Relaxed crystal structures

CaCeV2O8 (I-4m2), relaxed in r2SCAN:
{"group": "I-4m2", "cell": {"a": 7.202, "c": 6.343}, "sites": [["Ca", "2a", 0, 0, 0], ["Ce", "2c", 0, 0.5, 0.25], ["V", "2b", 0, 0, 0.5], ["V", "2d", 0, 0.5, 0.75], ["O", "8i", 0.1867, 0, 0.6659], ["O", "8i", 0.3212, 0, 0.0733]]}

RaCeO3 (Imma), relaxed in r2SCAN:
{"group": "Imma", "cell": {"a": 6.295, "b": 8.888, "c": 6.346}, "sites": [["Ra", "4e", 0, 0.25, 0.5043], ["Ce", "4a", 0, 0, 0], ["O", "4e", 0, 0.25, 0.0602], ["O", "8g", 0.25, 0.9673, 0.25]]}

RaCeO3 (R-3c), relaxed in r2SCAN:
{"group": "R-3c", "cell": {"a": 6.33, "c": 15.352}, "sites": [["Ra", "6a", 0, 0, 0.25], ["Ce", "6b", 0, 0, 0], ["O", "18e", 0.5503, 0, 0.25]]}

Ra2CeO4 (I4/mmm), relaxed in r2SCAN:
{"group": "I4/mmm", "cell": {"a": 4.48, "c": 13.899}, "sites": [["Ra", "4e", 0, 0, 0.3533], ["Ce", "2a", 0, 0, 0], ["O", "4c", 0, 0.5, 0], ["O", "4e", 0, 0, 0.1617]]}

CeAc3O6 (P3m1), relaxed in r2SCAN:
{"group": "P3m1", "cell": {"a": 4.045, "c": 12.489}, "sites": [["Ce", "1b", "1/3", "2/3", 0.111], ["Ac", "1c", "2/3", "1/3", 0.3591], ["Ac", "1b", "1/3", "2/3", 0.6117], ["Ac", "1c", "2/3", "1/3", 0.8727], ["O", "1a", 0, 0, -0.0074], ["O", "1c", "2/3", "1/3", 0.1557], ["O", "1b", "1/3", "2/3", 0.2988], ["O", "1a", 0, 0, 0.4806], ["O", "1c", "2/3", "1/3", 0.6661], ["O", "1b", "1/3", "2/3", 0.8124]]}

Ra3Ac2O6 (P-3m1), relaxed in r2SCAN:
{"group": "P-3m1", "cell": {"a": 4.071, "c": 16.259}, "sites": [["Ra", "1a", 0, 0, 0], ["Ra", "2d", "1/3", "2/3", 0.7975], ["Ac", "2d", "1/3", "2/3", 0.4005], ["O", "2d", "1/3", "2/3", 0.1013], ["O", "2c", 0, 0, 0.3026], ["O", "2d", "1/3", "2/3", 0.5558]]}

Ba3CeAcO6 (P3m1), relaxed in r2SCAN:
{"group": "P3m1", "cell": {"a": 3.949, "c": 15.774}, "sites": [["Ba", "1a", 0, 0, 0], ["Ba", "1c", "2/3", "1/3", 0.201], ["Ba", "1b", "1/3", "2/3", 0.7988], ["Ce", "1b", "1/3", "2/3", 0.3924], ["Ac", "1c", "2/3", "1/3", 0.5942], ["O", "1b", "1/3", "2/3", 0.0972], ["O", "1a", 0, 0, 0.298], ["O", "1c", "2/3", "1/3", 0.4303], ["O", "1b", "1/3", "2/3", 0.5426], ["O", "1a", 0, 0, 0.6932], ["O", "1c", "2/3", "1/3", 0.8947]]}

BaCeAc3O7 (R3m), relaxed in r2SCAN:
{"group": "R3m", "cell": {"a": 4.026, "c": 47.019}, "sites": [["Ba", "3a", 0, 0, 0.6343], ["Ce", "3a", 0, 0, 0.3638], ["Ac", "3a", 0, 0, 0.7633], ["Ac", "3a", 0, 0, 0.4975], ["Ac", "3a", 0, 0, 0.9004], ["O", "3a", 0, 0, -0.0011], ["O", "3a", 0, 0, 0.7094], ["O", "3a", 0, 0, 0.4138], ["O", "3a", 0, 0, 0.1292], ["O", "3a", 0, 0, 0.8455], ["O", "3a", 0, 0, 0.5509], ["O", "3a", 0, 0, 0.2668]]}

Ra2CePaO6 (C2/m), relaxed in r2SCAN:
{"group": "I2/m", "cell": {"a": 6.412, "b": 6.35, "c": 8.961, "beta": 90.2}, "sites": [["Ra", "4i", 0.5069, 0, 0.2494], ["Ce", "2a", 0, 0, 0], ["Pa", "2c", 0, 0, 0.5], ["O", "4i", 0.0722, 0, 0.2616], ["O", "8j", 0.2617, 0.2593, -0.0402]]}

Ba2CePaO6 (C2/m), relaxed in r2SCAN:
{"group": "I2/m", "cell": {"a": 6.341, "b": 6.281, "c": 8.857, "beta": 90.31}, "sites": [["Ba", "4i", 0.5126, 0, 0.2493], ["Ce", "2a", 0, 0, 0], ["Pa", "2c", 0, 0, 0.5], ["O", "4i", 0.0926, 0, 0.2625], ["O", "8j", 0.2618, 0.2588, -0.0528]]}
